Relaxed point defects in Al2BiP (I-42d)

Each is one defect in a periodic cell, named by the atoms that it adds and removes. Nearby atoms may have rearranged, and its site needn't be the most stable one. Unless it was free, the lattice is the bulk crystal's, which may come from another functional.

Pt in place of one Al atom (Al23Bi12P12Pt, charge +1, atomic moments summing to 1.3 μB), loosely relaxed in r2SCAN+rVV10:
48
Lattice="2.9507 -8.8521 -5.8252 2.9507 8.8521 -5.8252 8.8521 -2.9507 5.8252" pbc="T T T"
Bi 5.933 -2.931 -8.774
P 8.77 -0.033 -8.595
Al 4.364 -4.666 -7.383
Al 4.441 1.089 -7.303
Al 7.362 -1.279 -7.176
P 5.778 -5.849 -5.884
Bi 3.023 2.959 -5.891
Bi 3.057 -8.755 -5.752
Bi 8.854 -3.064 -5.756
P 5.892 -0.031 -5.793
P 11.822 -0.016 -5.806
Bi 8.866 2.956 -5.769
Al 12.997 -4.413 -4.404
Al 4.668 -1.488 -4.358
Al 10.606 -1.49 -4.37
Al 7.078 1.47 -4.354
Al 4.743 4.425 -4.381
Pt 4.976 -7.35 -4.297
Al 6.974 -4.502 -4.346
Bi 3.031 -5.966 -2.899
Bi 8.816 -5.934 -2.92
P 11.791 -2.992 -2.929
P 5.88 -2.95 -2.918
Bi 2.921 0.023 -2.94
Bi 8.849 -0.007 -2.917
P 5.888 2.947 -2.914
Al 10.357 -9.995 -1.465
Al 10.275 -4.147 -1.484
Al 7.336 -1.741 -1.461
Al 4.349 1.808 -1.478
Al 10.35 1.751 -1.491
Al 7.383 4.138 -1.483
Al 7.353 -7.683 -1.411
Al 4.475 -4.127 -1.415
Al 1.5 -1.743 -1.442
Bi 11.786 -5.9 -0.037
P 2.962 -2.936 0.009
P 8.83 -2.937 -0.036
Bi 5.842 0.044 -0.031
P 8.884 2.95 -0.044
Al 10.066 -7.384 1.443
Al 10.05 -1.469 1.388
Al 7.638 1.507 1.4
Al 7.692 -4.4 1.462
Al 4.069 -1.378 1.476
P 8.834 0.009 2.826
P 8.889 -5.889 2.917
Bi 5.914 -2.908 2.924

Pt in place of one Al atom (Al23Bi12P12Pt, charge +3), loosely relaxed in r2SCAN+rVV10:
48
Lattice="2.9507 -8.8521 -5.8252 2.9507 8.8521 -5.8252 8.8521 -2.9507 5.8252" pbc="T T T"
Bi 5.961 -2.96 -8.744
P 8.781 -0.056 -8.656
Bi 5.899 2.907 -8.737
Al 4.359 -4.679 -7.358
Al 4.4 1.076 -7.283
Al 7.345 -1.248 -7.194
Bi 3.042 2.978 -5.879
Bi 2.998 -8.731 -5.776
P 5.764 -5.902 -5.828
Bi 8.858 -3.07 -5.786
P 5.902 -0.008 -5.801
Bi 8.865 2.961 -5.764
Al 4.688 -1.47 -4.357
Al 10.585 -1.468 -4.378
Al 4.772 4.412 -4.365
Pt 4.853 -7.37 -4.291
Al 6.973 -4.467 -4.34
Al 12.99 -4.436 -4.329
Al 7.081 1.471 -4.342
Bi 8.856 -5.9 -2.94
P 11.776 -2.984 -2.928
P 5.892 -2.934 -2.912
Bi 8.867 0.013 -2.911
Bi 2.947 0.052 -2.944
P 5.898 2.935 -2.888
Al 10.32 -9.915 -1.485
Al 7.327 -7.633 -1.47
Al 10.276 -4.128 -1.47
Al 7.366 -1.731 -1.466
Al 4.37 1.789 -1.453
Al 10.365 1.76 -1.479
Al 7.399 4.114 -1.473
Al 4.492 -4.121 -1.423
Al 1.582 -1.724 -1.441
P 8.832 -8.824 0
Bi 11.803 -5.901 -0.023
P 2.984 -2.939 0.027
P 8.844 -2.927 -0.029
Bi 5.886 0.035 -0.021
P 8.92 2.966 -0.028
Al 10.002 -7.316 1.413
Al 10.059 -1.468 1.387
Al 7.67 1.515 1.4
Al 7.718 -4.398 1.453
Al 4.132 -1.403 1.458
P 8.856 0.006 2.834
P 8.903 -5.846 2.963
Bi 5.95 -2.935 2.955

Pt in place of one Al atom (Al23Bi12P12Pt, charge -1), loosely relaxed in r2SCAN+rVV10:
48
Lattice="2.9507 -8.8521 -5.8252 2.9507 8.8521 -5.8252 8.8521 -2.9507 5.8252" pbc="T T T"
Bi 5.902 -2.875 -8.812
P 8.782 0.068 -8.524
Al 4.327 -4.608 -7.481
Al 4.476 1.086 -7.338
Al 7.423 -1.305 -7.158
P 5.754 -5.794 -6.086
Bi 3.02 2.958 -5.931
P 5.89 -0.055 -5.804
P 11.859 -0.051 -5.767
Bi 3.136 -8.641 -5.679
Bi 8.713 -3.167 -5.625
Al 13.04 -4.361 -4.508
Al 10.588 -1.559 -4.425
Al 4.666 -1.528 -4.383
Al 7.077 1.476 -4.386
Al 4.701 4.456 -4.386
Pt 5.216 -7.116 -4.226
Al 6.679 -4.883 -4.153
P 11.807 -2.988 -2.957
Bi 2.901 -0.024 -2.969
Bi 8.839 -0.033 -2.959
P 5.887 2.969 -2.96
Bi 8.846 -5.97 -2.896
Bi 3.068 -5.927 -2.861
P 5.837 -3.003 -2.91
Al 4.333 1.807 -1.563
Al 10.291 -4.125 -1.502
Al 7.305 -1.757 -1.488
Al 10.316 1.75 -1.528
Al 7.319 4.191 -1.455
Al 10.417 -10.026 -1.444
Al 4.409 -4.075 -1.354
Al 1.388 -1.691 -1.401
Al 7.423 -7.704 -1.342
Bi 11.753 -5.902 -0.059
P 8.81 -2.933 -0.051
Bi 5.804 0.057 -0.068
P 8.861 2.963 -0.086
Bi 5.92 -5.872 0.042
P 2.91 -2.87 0.04
Al 7.627 1.507 1.344
Al 10.058 -1.464 1.365
Al 10.091 -7.405 1.48
Al 7.651 -4.368 1.484
Al 4.028 -1.307 1.525
P 8.804 0.019 2.764
P 8.863 -5.884 2.895
Bi 5.871 -2.858 2.946

Pt in place of one Al atom (Al23Bi12P12Pt, charge -3), relaxed in r2SCAN+rVV10:
48
Lattice="2.9507 -8.8521 -5.8252 2.9507 8.8521 -5.8252 8.8521 -2.9507 5.8252" pbc="T T T"
Bi 5.886 -2.87 -8.742
P 8.82 -0.018 -8.383
Al 4.389 -4.722 -7.428
Al 4.496 1.181 -7.322
Al 7.432 -1.33 -7.062
P 5.863 -5.968 -6.141
Bi 3.004 2.981 -5.87
P 5.871 -0.046 -5.771
Bi 3.046 -8.662 -5.693
P 11.882 -0.063 -5.744
Bi 8.704 -3.233 -5.545
Al 13.016 -4.354 -4.457
Al 10.593 -1.584 -4.45
Al 4.693 -1.578 -4.365
Al 7.116 1.496 -4.41
Al 4.718 4.549 -4.383
Pt 5.254 -7.396 -4.339
Al 6.576 -5.194 -4.064
Bi 8.861 -0.047 -2.962
P 5.97 3.046 -3.014
Bi 3.14 -5.991 -2.948
Bi 8.894 -6.009 -2.88
P 5.859 -3.116 -2.93
P 11.807 -2.967 -2.903
Bi 2.935 -0.049 -2.949
P 11.781 2.941 -2.935
Al 4.495 1.802 -1.637
Al 10.319 -10.111 -1.506
Al 10.345 -4.179 -1.464
Al 7.373 -1.867 -1.535
Al 10.304 1.759 -1.483
Al 7.4 4.316 -1.496
Al 4.315 -4.078 -1.379
Al 1.325 -1.685 -1.422
Al 7.447 -7.721 -1.31
Bi 5.918 -0.007 -0.148
P 8.842 2.992 -0.063
Bi 11.784 -5.989 -0.015
Bi 5.936 -5.84 0.002
P 8.849 -2.993 -0.026
P 2.886 -2.755 0.015
Al 3.63 -0.714 1.175
Al 7.66 1.466 1.34
Al 10.07 -1.483 1.385
Al 10.1 -7.464 1.568
Al 7.603 -4.346 1.559
Bi 5.739 -2.726 2.7
P 8.815 -0.025 2.794

Pt in place of one Al atom (Al23Bi12P12Pt, charge -2, atomic moments summing to 0.6 μB), loosely relaxed in r2SCAN+rVV10:
48
Lattice="2.9507 -8.8521 -5.8252 2.9507 8.8521 -5.8252 8.8521 -2.9507 5.8252" pbc="T T T"
Bi 5.897 -2.846 -8.8
P 8.82 0.071 -8.58
Al 4.354 -4.617 -7.47
Al 4.476 1.15 -7.325
Al 7.461 -1.265 -7.177
P 5.823 -5.798 -6.132
Bi 2.985 2.961 -5.894
P 5.902 -0.038 -5.815
P 11.856 -0.03 -5.763
Bi 3.122 -8.623 -5.661
Bi 8.703 -3.148 -5.613
Al 13.028 -4.331 -4.498
Al 10.594 -1.555 -4.433
Al 4.699 -1.532 -4.388
Al 7.1 1.485 -4.401
Al 4.686 4.47 -4.377
Pt 5.233 -7.099 -4.27
Al 6.654 -4.971 -4.116
Bi 2.926 -0.031 -2.964
Bi 8.848 -0.027 -2.955
P 5.915 2.981 -2.977
Bi 3.054 -5.928 -2.908
Bi 8.881 -5.949 -2.89
P 5.848 -3.026 -2.909
P 11.807 -2.964 -2.929
Al 4.382 1.802 -1.575
Al 10.324 -4.129 -1.474
Al 7.322 -1.772 -1.49
Al 10.308 1.764 -1.505
Al 10.4 -10.031 -1.432
Al 7.44 -7.707 -1.379
Al 4.364 -4.088 -1.381
Al 1.387 -1.665 -1.382
Al 7.319 4.209 -1.441
Bi 5.826 0.035 -0.068
P 8.851 2.975 -0.065
Bi 5.927 -5.875 -0.004
Bi 11.773 -5.919 -0.03
P 2.908 -2.863 0.042
P 8.822 -2.941 -0.035
Al 10.052 -1.467 1.395
Al 7.633 1.497 1.355
Al 10.073 -7.393 1.52
Al 7.635 -4.379 1.482
Al 4.053 -1.328 1.523
P 8.805 0.016 2.789
P 8.849 -5.863 2.916
Bi 5.875 -2.868 2.938

Pt in place of one Al atom (Al23Bi12P12Pt, atomic moments summing to 0.6 μB), loosely relaxed in r2SCAN+rVV10:
48
Lattice="2.9507 -8.8521 -5.8252 2.9507 8.8521 -5.8252 8.8521 -2.9507 5.8252" pbc="T T T"
Bi 5.898 -2.915 -8.791
P 8.737 -0.054 -8.556
Al 4.348 -4.631 -7.413
Al 4.457 1.09 -7.309
Al 7.357 -1.323 -7.153
P 5.727 -5.828 -5.939
Bi 3.019 2.961 -5.905
Bi 3.073 -8.687 -5.77
P 5.88 -0.047 -5.784
P 11.808 -0.024 -5.789
Bi 8.858 2.96 -5.773
Bi 8.829 -3.078 -5.723
Al 6.931 -4.549 -4.352
Al 13.03 -4.364 -4.432
Al 4.641 -1.498 -4.364
Al 10.599 -1.505 -4.361
Al 7.063 1.475 -4.358
Al 4.719 4.45 -4.381
Pt 5.091 -7.344 -4.296
Bi 2.901 0.029 -2.951
Bi 3.05 -5.992 -2.916
Bi 8.769 -5.962 -2.912
P 5.855 -2.96 -2.927
P 11.784 -2.984 -2.927
Bi 8.834 -0.006 -2.918
P 5.878 2.969 -2.926
Al 10.367 -9.967 -1.467
Al 10.251 -4.147 -1.503
Al 7.302 -1.738 -1.467
Al 4.322 1.836 -1.497
Al 10.339 1.76 -1.495
Al 7.372 4.163 -1.482
Al 7.339 -7.718 -1.388
Al 4.45 -4.134 -1.418
Al 1.478 -1.724 -1.434
Bi 11.749 -5.884 -0.054
P 8.882 2.978 -0.054
P 2.952 -2.921 0.009
P 8.807 -2.927 -0.047
Bi 5.814 0.069 -0.045
Al 10.033 -1.45 1.376
Al 7.619 1.537 1.38
Al 10.085 -7.404 1.455
Al 7.682 -4.394 1.465
Al 4.047 -1.357 1.497
P 8.809 0.044 2.796
P 8.885 -5.887 2.91
Bi 5.912 -2.887 2.924

Pt in place of one Al atom (Al23Bi12P12Pt, charge +2, atomic moments summing to 0.7 μB), loosely relaxed in r2SCAN+rVV10:
48
Lattice="2.9507 -8.8521 -5.8252 2.9507 8.8521 -5.8252 8.8521 -2.9507 5.8252" pbc="T T T"
Bi 5.941 -2.935 -8.777
Bi 5.92 2.856 -8.747
P 8.75 -0.075 -8.628
Al 4.36 -4.646 -7.397
Al 4.42 1.062 -7.287
Al 7.349 -1.289 -7.171
P 5.741 -5.87 -5.892
Bi 3.044 2.973 -5.899
Bi 3.022 -8.692 -5.796
Bi 8.858 -3.076 -5.77
P 5.894 -0.031 -5.789
P 11.778 0.01 -5.816
Bi 8.867 2.956 -5.764
Al 6.968 -4.5 -4.36
Al 13.011 -4.397 -4.371
Al 4.671 -1.492 -4.361
Al 10.589 -1.484 -4.366
Al 4.757 4.429 -4.377
Pt 4.944 -7.376 -4.317
Al 7.074 1.47 -4.349
Bi 2.937 0.05 -2.959
Bi 8.815 -5.936 -2.938
P 5.883 -2.953 -2.928
P 11.773 -2.989 -2.928
Bi 8.853 0.006 -2.913
P 5.894 2.953 -2.906
Al 10.336 -9.897 -1.491
Al 10.261 -4.148 -1.491
Al 7.341 -1.74 -1.472
Al 4.356 1.811 -1.476
Al 10.364 1.758 -1.492
Al 7.399 4.135 -1.485
Al 7.319 -7.672 -1.449
Al 4.49 -4.144 -1.434
Al 1.573 -1.722 -1.445
Bi 11.781 -5.894 -0.042
P 2.989 -2.938 0.013
P 8.833 -2.928 -0.044
Bi 5.864 0.051 -0.043
P 8.919 2.979 -0.048
Al 10.037 -7.355 1.422
Al 10.054 -1.46 1.37
Al 7.656 1.532 1.376
Al 7.719 -4.398 1.453
Al 4.116 -1.388 1.468
P 8.846 0.033 2.802
P 8.911 -5.856 2.945
Bi 5.957 -2.915 2.944
